Relaxed structures from a DFT study of an adatom of Fe on free-standing monolayer 2H-MoS2

They can include metastable forms and reference structures, such as a clean host or a free molecule. Learned potentials proposed many of the starting structures, and made any amorphous part.

A slab (FeMo36S72, charge +2, net moment 4 μB), relaxed in rev-vdW-DF2:
109
Lattice="19.0201 0 0 -9.5101 16.4719 0 0 0 19" pbc="T T F"
S 0.003 1.824 7.304
S 3.174 1.83 7.289
S 6.342 1.832 7.278
S 9.509 1.831 7.278
S 12.678 1.829 7.289
S 15.848 1.823 7.304
S -1.585 4.569 7.287
S 1.588 4.573 7.283
S 4.758 4.574 7.28
S 7.925 4.575 7.279
S 11.092 4.574 7.28
S 14.262 4.573 7.283
S -3.172 7.32 7.28
S 0.002 7.32 7.281
S 3.174 7.321 7.285
S 6.344 7.32 7.292
S 9.505 7.32 7.291
S 12.676 7.32 7.283
S -4.763 10.07 7.286
S -1.585 10.07 7.279
S 1.593 10.071 7.288
S 4.766 10.065 7.306
S 7.925 10.066 7.313
S 11.083 10.065 7.304
S -6.345 12.82 7.301
S -3.17 12.815 7.281
S 0.001 12.815 7.281
S 3.176 12.821 7.302
S 6.34 12.808 7.33
S 9.512 12.808 7.33
S -7.919 15.56 7.304
S -4.755 15.561 7.288
S -1.585 15.561 7.278
S 1.586 15.561 7.288
S 4.751 15.56 7.305
S 7.926 15.558 7.33
Mo 7.925 2.746 8.848
Mo -1.585 8.237 8.847
Mo -3.171 10.984 8.85
Mo -1.585 13.732 8.849
Mo 0.023 0.002 8.89
Mo 3.18 0.006 8.868
Mo 6.344 0.005 8.851
Mo 9.507 0.004 8.851
Mo 12.672 0.006 8.868
Mo 15.829 0.002 8.89
Mo -1.584 2.746 8.866
Mo 1.593 2.75 8.861
Mo 4.762 2.746 8.852
Mo 11.089 2.746 8.852
Mo 14.258 2.75 8.86
Mo 0.002 5.49 8.852
Mo 3.173 5.489 8.851
Mo 6.342 5.485 8.854
Mo 9.509 5.485 8.853
Mo 12.677 5.489 8.851
Mo 15.848 5.49 8.852
Mo 1.586 8.235 8.852
Mo 4.756 8.227 8.863
Mo 7.925 8.227 8.873
Mo 11.093 8.226 8.861
Mo 14.264 8.235 8.851
Mo 0.001 10.984 8.851
Mo 3.174 10.983 8.866
Mo 6.343 10.963 8.896
Mo 9.506 10.963 8.895
Mo 12.676 10.983 8.864
Mo -7.915 13.744 8.885
Mo -4.746 13.731 8.858
Mo 1.577 13.732 8.859
Mo 4.746 13.744 8.886
Mo 7.927 13.727 8.878
S 3.184 1.844 10.429
S 6.346 1.833 10.421
S 9.505 1.833 10.421
S 12.667 1.844 10.429
S 0.014 1.855 10.438
S 15.837 1.855 10.437
S -1.585 4.584 10.425
S 1.589 4.583 10.424
S 4.757 4.573 10.422
S 7.925 4.57 10.422
S 11.093 4.573 10.421
S 14.261 4.584 10.423
S -3.169 7.322 10.418
S -0.002 7.322 10.419
S 3.164 7.313 10.424
S 6.336 7.302 10.432
S 9.514 7.302 10.432
S 12.686 7.313 10.423
S 4.737 10.041 10.442
S 11.112 10.04 10.44
S -4.75 10.064 10.423
S -1.585 10.067 10.417
S 1.579 10.064 10.424
S -6.312 12.812 10.433
S -3.16 12.811 10.422
S -0.009 12.812 10.422
S 3.143 12.813 10.435
S -4.737 15.561 10.428
S -1.585 15.56 10.42
S 1.568 15.562 10.429
S 7.925 10.034 10.456
S 6.299 12.793 10.467
S 9.552 12.792 10.469
S -7.895 15.572 10.451
S 4.727 15.573 10.451
S 7.925 15.602 10.46
Fe 7.923 13.748 11.722

A slab (FeMo81S162, charge +2, net moment 4 μB), relaxed in r2SCAN+rVV10:
244
Lattice="28.5506 0 0 -14.2753 24.7256 0 0 0 19" pbc="T T F"
S 0.008 1.818 7.341
S 3.176 1.827 7.32
S 6.345 1.832 7.293
S 9.516 1.833 7.274
S 12.688 1.833 7.266
S 15.86 1.833 7.27
S 19.032 1.832 7.285
S 22.203 1.828 7.311
S 25.374 1.82 7.334
S -1.584 4.562 7.306
S 1.59 4.57 7.301
S 4.761 4.574 7.288
S 7.932 4.578 7.274
S 11.102 4.579 7.265
S 14.274 4.579 7.262
S 17.446 4.578 7.268
S 20.617 4.575 7.28
S 23.791 4.571 7.294
S -3.172 7.315 7.278
S 0.002 7.315 7.281
S 3.175 7.32 7.278
S 6.347 7.323 7.272
S 9.517 7.325 7.266
S 12.688 7.325 7.262
S 15.859 7.325 7.262
S 19.031 7.324 7.265
S 22.204 7.321 7.271
S -4.76 10.069 7.264
S -1.585 10.067 7.267
S 1.589 10.068 7.269
S 4.762 10.071 7.27
S 7.933 10.072 7.27
S 11.103 10.072 7.27
S 14.273 10.072 7.268
S 17.444 10.073 7.265
S 20.617 10.072 7.263
S -6.349 12.822 7.264
S -3.174 12.82 7.261
S 0.003 12.82 7.263
S 3.178 12.821 7.269
S 6.35 12.822 7.277
S 9.52 12.821 7.284
S 12.688 12.82 7.285
S 15.857 12.82 7.28
S 19.028 12.822 7.271
S -7.94 15.574 7.278
S -4.764 15.572 7.266
S -1.586 15.571 7.263
S 1.592 15.572 7.269
S 4.768 15.573 7.282
S 7.939 15.57 7.299
S 11.107 15.568 7.313
S 14.27 15.567 7.311
S 17.44 15.57 7.294
S -9.531 18.325 7.305
S -6.354 18.323 7.28
S -3.175 18.32 7.268
S 0.003 18.32 7.268
S 3.182 18.321 7.282
S 6.358 18.323 7.308
S 9.529 18.318 7.338
S 12.688 18.311 7.345
S 15.849 18.318 7.334
S -11.111 21.076 7.34
S -7.937 21.071 7.3
S -4.762 21.068 7.277
S -1.586 21.067 7.269
S 1.59 21.067 7.276
S 4.764 21.068 7.298
S 7.939 21.071 7.337
S -9.519 23.816 7.32
S -6.347 23.815 7.288
S -3.174 23.813 7.271
S 0 23.813 7.27
S 3.174 23.813 7.283
S 6.346 23.814 7.312
S 9.513 23.812 7.343
S 11.105 21.064 7.379
S 14.278 21.064 7.38
S -12.687 23.812 7.355
S 12.692 23.812 7.38
Mo 9.522 0.005 8.834
Mo 12.689 0.004 8.825
Mo 15.857 0.004 8.83
Mo 7.938 2.752 8.837
Mo 11.106 2.75 8.824
Mo 14.273 2.75 8.822
Mo 17.441 2.752 8.83
Mo 20.609 2.753 8.848
Mo 3.179 5.497 8.845
Mo 6.351 5.497 8.834
Mo 9.52 5.496 8.824
Mo 12.689 5.495 8.819
Mo 15.858 5.496 8.819
Mo 19.028 5.497 8.826
Mo 22.199 5.498 8.837
Mo 25.376 5.494 8.848
Mo -1.586 8.24 8.83
Mo 1.589 8.241 8.831
Mo 4.762 8.242 8.829
Mo 7.934 8.24 8.825
Mo 11.104 8.239 8.822
Mo 14.274 8.239 8.82
Mo 17.445 8.24 8.819
Mo 20.616 8.242 8.821
Mo 23.79 8.241 8.826
Mo -6.347 10.988 8.818
Mo -3.173 10.988 8.818
Mo 0.001 10.988 8.821
Mo 3.175 10.988 8.824
Mo 6.347 10.986 8.828
Mo 9.518 10.983 8.831
Mo 12.689 10.981 8.831
Mo 15.86 10.983 8.826
Mo 19.032 10.986 8.821
Mo -4.76 13.737 8.818
Mo -1.586 13.737 8.817
Mo 1.588 13.737 8.822
Mo 4.761 13.735 8.831
Mo 7.932 13.73 8.842
Mo 14.275 13.724 8.848
Mo 17.447 13.729 8.837
Mo 20.618 13.735 8.826
Mo -6.347 16.485 8.829
Mo -3.173 16.485 8.82
Mo 0.001 16.485 8.821
Mo 3.174 16.485 8.833
Mo 19.031 16.482 8.847
Mo -4.758 19.234 8.83
Mo -1.586 19.234 8.823
Mo 1.586 19.234 8.831
Mo -6.339 21.983 8.844
Mo -3.17 21.982 8.828
Mo -0.001 21.982 8.827
Mo 3.167 21.983 8.842
Mo 0.023 0.01 8.925
Mo 3.186 0.008 8.894
Mo 6.355 0.007 8.857
Mo 19.023 0.007 8.85
Mo 22.192 0.008 8.884
Mo 25.354 0.007 8.913
Mo -1.585 2.747 8.882
Mo 1.598 2.755 8.877
Mo 4.769 2.753 8.858
Mo 23.781 2.756 8.869
Mo 0.003 5.494 8.852
Mo 11.104 13.724 8.851
Mo 6.347 16.482 8.852
Mo 9.516 16.471 8.873
Mo 12.689 16.468 8.885
Mo 15.863 16.469 8.869
Mo -11.104 19.232 8.881
Mo -7.93 19.234 8.85
Mo 4.758 19.234 8.852
Mo 7.931 19.231 8.884
Mo 11.111 19.206 8.919
Mo 14.269 19.207 8.914
Mo -12.669 21.993 8.924
Mo -9.504 21.985 8.876
Mo 6.333 21.984 8.872
Mo 9.499 21.998 8.917
Mo 12.691 21.979 8.919
S 6.365 1.844 10.408
S 9.529 1.837 10.388
S 12.69 1.836 10.38
S 15.852 1.838 10.384
S 19.014 1.844 10.4
S 0.018 1.872 10.448
S 3.197 1.856 10.433
S 22.181 1.856 10.423
S 25.358 1.868 10.439
S -1.588 4.597 10.416
S 1.597 4.602 10.414
S 4.773 4.594 10.402
S 7.942 4.586 10.388
S 11.108 4.582 10.379
S 14.273 4.582 10.376
S 17.438 4.586 10.382
S 20.606 4.593 10.394
S 23.779 4.601 10.407
S -3.176 7.336 10.39
S 0.001 7.337 10.393
S 3.178 7.336 10.391
S 6.351 7.331 10.386
S 9.521 7.325 10.38
S 12.69 7.323 10.377
S 15.859 7.325 10.376
S 19.028 7.33 10.378
S 22.199 7.336 10.384
S -4.76 10.077 10.376
S -1.587 10.078 10.378
S 1.586 10.077 10.38
S 4.759 10.074 10.383
S 7.931 10.067 10.384
S 11.104 10.062 10.384
S 14.277 10.062 10.382
S 17.449 10.067 10.378
S 20.619 10.073 10.376
S -6.343 12.818 10.376
S -3.172 12.821 10.372
S -0.001 12.821 10.374
S 3.17 12.819 10.381
S 6.34 12.811 10.39
S 9.513 12.802 10.398
S 12.69 12.798 10.4
S 15.867 12.802 10.394
S 19.039 12.811 10.384
S 7.919 15.547 10.412
S 11.096 15.535 10.425
S 14.284 15.534 10.423
S 17.46 15.546 10.407
S -7.924 15.56 10.389
S -4.755 15.565 10.377
S -1.587 15.567 10.374
S 1.582 15.566 10.38
S 4.751 15.561 10.394
S -9.502 18.305 10.415
S -6.335 18.311 10.392
S -3.169 18.314 10.38
S -0.003 18.314 10.38
S 3.162 18.313 10.394
S 6.329 18.306 10.418
S 9.495 18.281 10.444
S 15.883 18.279 10.439
S -11.059 21.058 10.447
S -7.905 21.061 10.413
S -4.747 21.063 10.39
S -1.586 21.063 10.382
S 1.576 21.064 10.389
S 4.735 21.063 10.411
S 7.891 21.062 10.443
S -9.483 23.819 10.432
S -6.325 23.815 10.402
S -3.165 23.813 10.385
S -0.005 23.813 10.384
S 3.154 23.816 10.397
S 6.312 23.82 10.425
S 12.69 18.272 10.463
S 11.056 21.037 10.477
S 14.329 21.025 10.485
S -12.653 23.831 10.471
S 9.479 23.833 10.462
S 12.681 23.873 10.484
Fe 12.679 21.971 11.739

A slab (FeMo36S72, charge +1, net moment 3 μB), relaxed in rev-vdW-DF2:
109
Lattice="19.0201 0 0 -9.5101 16.4719 0 0 0 19" pbc="T T F"
S 0.001 1.844 7.318
S 3.176 1.832 7.313
S 6.342 1.832 7.309
S 9.511 1.832 7.304
S 12.681 1.833 7.309
S 15.847 1.833 7.313
S -1.588 4.578 7.313
S 1.588 4.577 7.313
S 4.757 4.574 7.308
S 7.926 4.576 7.303
S 11.095 4.576 7.303
S 14.263 4.575 7.309
S -3.172 7.322 7.305
S -0.001 7.319 7.308
S 3.171 7.321 7.305
S 6.341 7.32 7.304
S 9.51 7.32 7.303
S 12.678 7.32 7.304
S -4.756 10.065 7.306
S -1.586 10.067 7.305
S 1.585 10.067 7.305
S 4.755 10.065 7.306
S 7.926 10.064 7.308
S 11.093 10.064 7.309
S -6.34 12.808 7.314
S -3.172 12.814 7.309
S 0 12.813 7.306
S 3.173 12.814 7.309
S 6.34 12.808 7.313
S 9.51 12.805 7.313
S -7.913 15.549 7.318
S -4.751 15.559 7.314
S -1.583 15.558 7.306
S 1.585 15.559 7.306
S 4.754 15.559 7.314
S 7.914 15.55 7.318
Mo 0.001 0 8.849
Mo 3.183 0.01 8.89
Mo 6.346 0.003 8.878
Mo 9.511 0.002 8.874
Mo 12.676 0.003 8.878
Mo 15.84 0.011 8.89
Mo 4.761 2.748 8.882
Mo 7.928 2.748 8.874
Mo 11.094 2.748 8.874
Mo 14.261 2.749 8.883
Mo 1.601 2.751 8.889
Mo 17.421 2.752 8.889
Mo 0 5.491 8.88
Mo 3.175 5.494 8.877
Mo 6.343 5.491 8.874
Mo 9.51 5.49 8.872
Mo 12.677 5.492 8.874
Mo 15.845 5.495 8.877
Mo -1.587 8.237 8.874
Mo 1.586 8.236 8.874
Mo 4.756 8.235 8.873
Mo 7.925 8.232 8.874
Mo 11.093 8.233 8.874
Mo 14.263 8.235 8.874
Mo -3.171 10.981 8.875
Mo 0 10.982 8.873
Mo 3.17 10.981 8.875
Mo 6.339 10.975 8.877
Mo 9.509 10.975 8.883
Mo 12.68 10.975 8.878
Mo -4.756 13.727 8.882
Mo -1.584 13.728 8.875
Mo 1.585 13.728 8.875
Mo 4.756 13.727 8.881
Mo 7.927 13.711 8.889
Mo 11.092 13.71 8.889
S 6.35 1.833 10.447
S 9.511 1.832 10.443
S 12.672 1.833 10.447
S -1.593 4.591 10.449
S 1.594 4.59 10.449
S 4.762 4.582 10.446
S 7.928 4.577 10.442
S 11.093 4.577 10.442
S 14.258 4.583 10.446
S -3.173 7.326 10.444
S 0 7.325 10.444
S 3.172 7.325 10.443
S 6.341 7.32 10.442
S 9.51 7.317 10.442
S 12.678 7.32 10.443
S -4.753 10.062 10.444
S -1.585 10.067 10.442
S 1.584 10.067 10.442
S 4.752 10.062 10.443
S 7.922 10.056 10.446
S 11.096 10.056 10.446
S -3.167 12.81 10.445
S 0.001 12.811 10.443
S 3.167 12.81 10.445
S 6.332 12.797 10.45
S -1.579 15.557 10.444
S 1.581 15.557 10.444
S 4.74 15.558 10.45
S 3.184 1.838 10.456
S 15.838 1.839 10.456
S 0.002 1.85 10.452
S -6.333 12.797 10.45
S 9.509 12.796 10.455
S -7.908 15.547 10.452
S 7.91 15.547 10.452
S -4.738 15.557 10.45
Fe 0.001 0 11.697

A slab (FeMo81S162, charge +1, net moment 3 μB), relaxed in r2SCAN+rVV10:
244
Lattice="28.5506 0 0 -14.2753 24.7256 0 0 0 19" pbc="T T F"
S 0.001 1.847 7.311
S 3.18 1.835 7.309
S 6.349 1.835 7.305
S 9.52 1.834 7.299
S 12.69 1.833 7.298
S 15.861 1.833 7.298
S 19.031 1.834 7.3
S 22.205 1.835 7.305
S 25.373 1.836 7.309
S -1.591 4.583 7.308
S 1.591 4.582 7.307
S 4.763 4.579 7.304
S 7.935 4.581 7.3
S 11.105 4.58 7.299
S 14.275 4.58 7.298
S 17.446 4.58 7.299
S 20.617 4.581 7.3
S 23.788 4.58 7.305
S -3.176 7.328 7.301
S 0 7.325 7.302
S 3.175 7.327 7.3
S 6.348 7.327 7.299
S 9.519 7.327 7.299
S 12.69 7.327 7.298
S 15.861 7.327 7.298
S 19.031 7.327 7.299
S 22.202 7.327 7.299
S -4.76 10.074 7.298
S -1.587 10.072 7.299
S 1.587 10.072 7.298
S 4.76 10.074 7.298
S 7.933 10.073 7.298
S 11.104 10.073 7.298
S 14.275 10.072 7.298
S 17.446 10.073 7.298
S 20.618 10.073 7.298
S -6.346 12.82 7.297
S -3.173 12.82 7.297
S 0 12.82 7.297
S 3.173 12.82 7.297
S 6.346 12.82 7.297
S 9.518 12.819 7.298
S 12.69 12.818 7.299
S 15.861 12.818 7.299
S 19.033 12.819 7.298
S -7.931 15.566 7.298
S -4.759 15.568 7.297
S -1.587 15.568 7.297
S 1.587 15.568 7.297
S 4.759 15.568 7.297
S 7.931 15.566 7.298
S 11.103 15.565 7.3
S 14.275 15.564 7.3
S 17.447 15.565 7.3
S -9.518 18.313 7.301
S -6.346 18.315 7.299
S -3.173 18.316 7.297
S 0 18.316 7.297
S 3.173 18.316 7.297
S 6.346 18.315 7.299
S 9.517 18.312 7.301
S 12.69 18.311 7.305
S 15.859 18.311 7.305
S -11.102 21.057 7.308
S -7.932 21.064 7.304
S -4.759 21.064 7.299
S -1.586 21.064 7.297
S 1.586 21.064 7.297
S 4.759 21.064 7.299
S 7.933 21.065 7.303
S 11.102 21.057 7.308
S 14.275 21.055 7.309
S -12.675 23.802 7.311
S -9.511 23.812 7.309
S -6.341 23.812 7.301
S -3.171 23.811 7.298
S 0 23.811 7.297
S 3.171 23.811 7.298
S 6.343 23.812 7.301
S 9.514 23.813 7.309
S 12.677 23.802 7.312
Mo 0.001 0 8.828
Mo 3.187 0.008 8.871
Mo 6.352 0.003 8.861
Mo 9.52 0.003 8.855
Mo 12.69 0.002 8.854
Mo 15.861 0.002 8.854
Mo 19.031 0.002 8.855
Mo 22.201 0.003 8.861
Mo 25.366 0.009 8.871
Mo 11.105 2.749 8.855
Mo 14.275 2.749 8.854
Mo 17.445 2.749 8.855
Mo 1.602 2.755 8.87
Mo 4.766 2.751 8.865
Mo 7.936 2.75 8.857
Mo 20.616 2.75 8.857
Mo 23.787 2.751 8.866
Mo 26.952 2.756 8.871
Mo -3.178 5.5 8.86
Mo 0 5.496 8.862
Mo 3.178 5.499 8.86
Mo 6.35 5.497 8.857
Mo 9.52 5.496 8.855
Mo 12.69 5.496 8.855
Mo 15.86 5.496 8.855
Mo 19.031 5.496 8.855
Mo 22.201 5.497 8.857
Mo -1.588 8.243 8.856
Mo 1.587 8.242 8.856
Mo 4.762 8.243 8.855
Mo 7.933 8.243 8.855
Mo 11.105 8.242 8.855
Mo 14.275 8.242 8.854
Mo 17.446 8.242 8.855
Mo 20.617 8.243 8.855
Mo 23.788 8.243 8.855
Mo -6.346 10.989 8.854
Mo -3.174 10.989 8.854
Mo 0 10.988 8.854
Mo 3.174 10.989 8.854
Mo 6.346 10.989 8.854
Mo 9.518 10.988 8.854
Mo 12.69 10.988 8.855
Mo 15.861 10.988 8.855
Mo 19.032 10.988 8.854
Mo -7.932 13.735 8.854
Mo -4.759 13.736 8.853
Mo -1.587 13.736 8.853
Mo 1.587 13.736 8.853
Mo 4.759 13.736 8.853
Mo 7.932 13.735 8.854
Mo 11.104 13.734 8.855
Mo 14.275 13.733 8.855
Mo 17.447 13.734 8.855
Mo -9.517 16.48 8.855
Mo -6.346 16.483 8.854
Mo -3.173 16.484 8.853
Mo 0 16.484 8.852
Mo 3.173 16.484 8.853
Mo 6.345 16.483 8.854
Mo 9.517 16.48 8.855
Mo 12.689 16.478 8.857
Mo 15.861 16.478 8.857
Mo -7.932 19.23 8.857
Mo -4.759 19.231 8.854
Mo -1.586 19.232 8.853
Mo 1.586 19.232 8.853
Mo 4.759 19.231 8.854
Mo 7.931 19.23 8.856
Mo 11.101 19.224 8.86
Mo 14.274 19.223 8.866
Mo 17.448 19.224 8.861
Mo -9.516 21.978 8.863
Mo -6.343 21.98 8.857
Mo -3.172 21.98 8.854
Mo 0 21.98 8.853
Mo 3.172 21.98 8.854
Mo 6.344 21.98 8.857
Mo 9.517 21.979 8.863
Mo 12.689 21.962 8.87
Mo 15.861 21.962 8.871
S 3.186 1.839 10.424
S 6.357 1.835 10.417
S 9.522 1.834 10.412
S 12.691 1.833 10.41
S 15.86 1.833 10.41
S 19.029 1.833 10.412
S 22.196 1.835 10.417
S 25.367 1.84 10.424
S 0.002 1.851 10.419
S -1.594 4.595 10.419
S 1.595 4.594 10.418
S 4.767 4.587 10.416
S 7.936 4.582 10.413
S 11.106 4.58 10.411
S 14.275 4.58 10.411
S 17.445 4.58 10.411
S 20.615 4.582 10.413
S 23.784 4.588 10.417
S -3.177 7.333 10.413
S 0 7.331 10.413
S 3.176 7.333 10.413
S 6.348 7.329 10.412
S 9.52 7.328 10.411
S 12.69 7.327 10.411
S 15.861 7.327 10.411
S 19.031 7.328 10.411
S 22.202 7.329 10.412
S -4.761 10.076 10.41
S -1.587 10.075 10.41
S 1.587 10.075 10.41
S 4.761 10.076 10.41
S 7.933 10.074 10.41
S 11.104 10.073 10.411
S 14.275 10.072 10.411
S 17.447 10.073 10.411
S 20.618 10.074 10.41
S -6.345 12.82 10.409
S -3.173 12.821 10.409
S 0 12.821 10.409
S 3.173 12.821 10.409
S 6.345 12.82 10.409
S 9.517 12.819 10.41
S 12.689 12.817 10.411
S 15.861 12.817 10.411
S 19.033 12.819 10.41
S -7.93 15.565 10.41
S -4.758 15.567 10.409
S -1.586 15.568 10.408
S 1.586 15.568 10.408
S 4.758 15.567 10.409
S 7.93 15.565 10.41
S 11.102 15.563 10.412
S 14.275 15.562 10.413
S 17.449 15.563 10.412
S -9.514 18.309 10.413
S -6.343 18.314 10.41
S -3.172 18.315 10.409
S 0 18.315 10.408
S 3.172 18.315 10.409
S 6.343 18.314 10.41
S 9.513 18.308 10.413
S 12.685 18.303 10.416
S 15.863 18.304 10.417
S -11.095 21.048 10.42
S 11.094 21.048 10.419
S 14.275 21.048 10.424
S -7.926 21.061 10.414
S -4.756 21.062 10.411
S -1.586 21.063 10.409
S 1.586 21.063 10.409
S 4.756 21.062 10.41
S 7.927 21.061 10.414
S -12.672 23.8 10.419
S -9.499 23.81 10.42
S -6.336 23.81 10.414
S -3.169 23.811 10.41
S 0 23.811 10.409
S 3.169 23.811 10.41
S 6.338 23.811 10.414
S 9.502 23.81 10.419
S 12.674 23.8 10.419
Fe 0 0.001 11.703

A slab (FeMo36S72, net moment 2 μB), relaxed in rev-vdW-DF2:
109
Lattice="19.0201 0 0 -9.5101 16.4719 0 0 0 19" pbc="T T F"
S 3.17 1.829 7.445
S 6.335 1.831 7.426
S 9.51 1.831 7.418
S 12.685 1.832 7.426
S 15.851 1.831 7.444
S -1.583 4.567 7.434
S 1.583 4.566 7.434
S 4.753 4.57 7.426
S 7.924 4.575 7.418
S 11.095 4.575 7.418
S 14.266 4.571 7.425
S -3.17 7.32 7.417
S 0 7.315 7.421
S 3.169 7.319 7.417
S 6.34 7.32 7.418
S 9.509 7.321 7.418
S 12.679 7.321 7.417
S -4.757 10.068 7.417
S -1.586 10.067 7.415
S 1.585 10.066 7.415
S 4.756 10.067 7.417
S 7.928 10.069 7.425
S 11.091 10.07 7.426
S -6.347 12.818 7.435
S -3.176 12.815 7.422
S 0 12.813 7.415
S 3.175 12.815 7.421
S 6.346 12.818 7.434
S 9.51 12.812 7.444
S -4.764 15.56 7.435
S -1.587 15.558 7.418
S 1.587 15.558 7.417
S 4.764 15.56 7.434
S 0 1.807 7.49
S -7.945 15.568 7.49
S 7.945 15.569 7.489
Mo 3.181 0.017 9.018
Mo 6.346 0 8.992
Mo 9.51 0 8.985
Mo 12.675 0 8.991
Mo 15.839 0.018 9.017
Mo 1.606 2.747 9.018
Mo 4.759 2.747 9.005
Mo 7.927 2.746 8.988
Mo 11.094 2.746 8.987
Mo 14.261 2.748 9.004
Mo 17.414 2.748 9.017
Mo -3.173 5.496 8.991
Mo 0 5.491 8.998
Mo 3.172 5.495 8.992
Mo 6.341 5.491 8.987
Mo 9.51 5.49 8.985
Mo 12.678 5.492 8.987
Mo -4.755 8.237 8.984
Mo -1.586 8.238 8.985
Mo 1.585 8.237 8.985
Mo 4.754 8.236 8.984
Mo 7.924 8.234 8.987
Mo 11.094 8.234 8.987
Mo -6.338 10.976 8.992
Mo -3.17 10.981 8.985
Mo 0 10.982 8.982
Mo 3.169 10.981 8.984
Mo 6.336 10.977 8.991
Mo 9.509 10.976 9.005
Mo -4.755 13.726 8.999
Mo -1.584 13.726 8.985
Mo 1.584 13.727 8.985
Mo 4.755 13.727 8.998
Mo 7.934 13.708 9.017
Mo 11.086 13.707 9.017
Mo 0 0 9.06
S 3.185 1.839 10.59
S 6.351 1.83 10.562
S 9.511 1.829 10.554
S 12.67 1.83 10.561
S 15.835 1.839 10.589
S -1.596 4.596 10.568
S 1.595 4.595 10.568
S 4.76 4.585 10.562
S 7.927 4.577 10.554
S 11.093 4.577 10.554
S 14.259 4.586 10.561
S -3.171 7.328 10.555
S -0.001 7.328 10.556
S 3.17 7.328 10.555
S 6.339 7.321 10.553
S 9.509 7.318 10.554
S 12.68 7.322 10.553
S -4.75 10.062 10.555
S -1.584 10.067 10.552
S 1.583 10.067 10.552
S 4.749 10.062 10.554
S 7.918 10.056 10.561
S 11.099 10.057 10.562
S -6.329 12.792 10.568
S -3.164 12.808 10.557
S 0 12.81 10.552
S 3.164 12.808 10.556
S 6.329 12.793 10.568
S 9.509 12.795 10.589
S -4.733 15.557 10.569
S -1.578 15.554 10.555
S 1.579 15.554 10.555
S 4.734 15.557 10.568
S -0.001 1.946 10.698
S -7.828 15.499 10.698
S 7.826 15.499 10.698
Fe -0.001 0.002 11.585
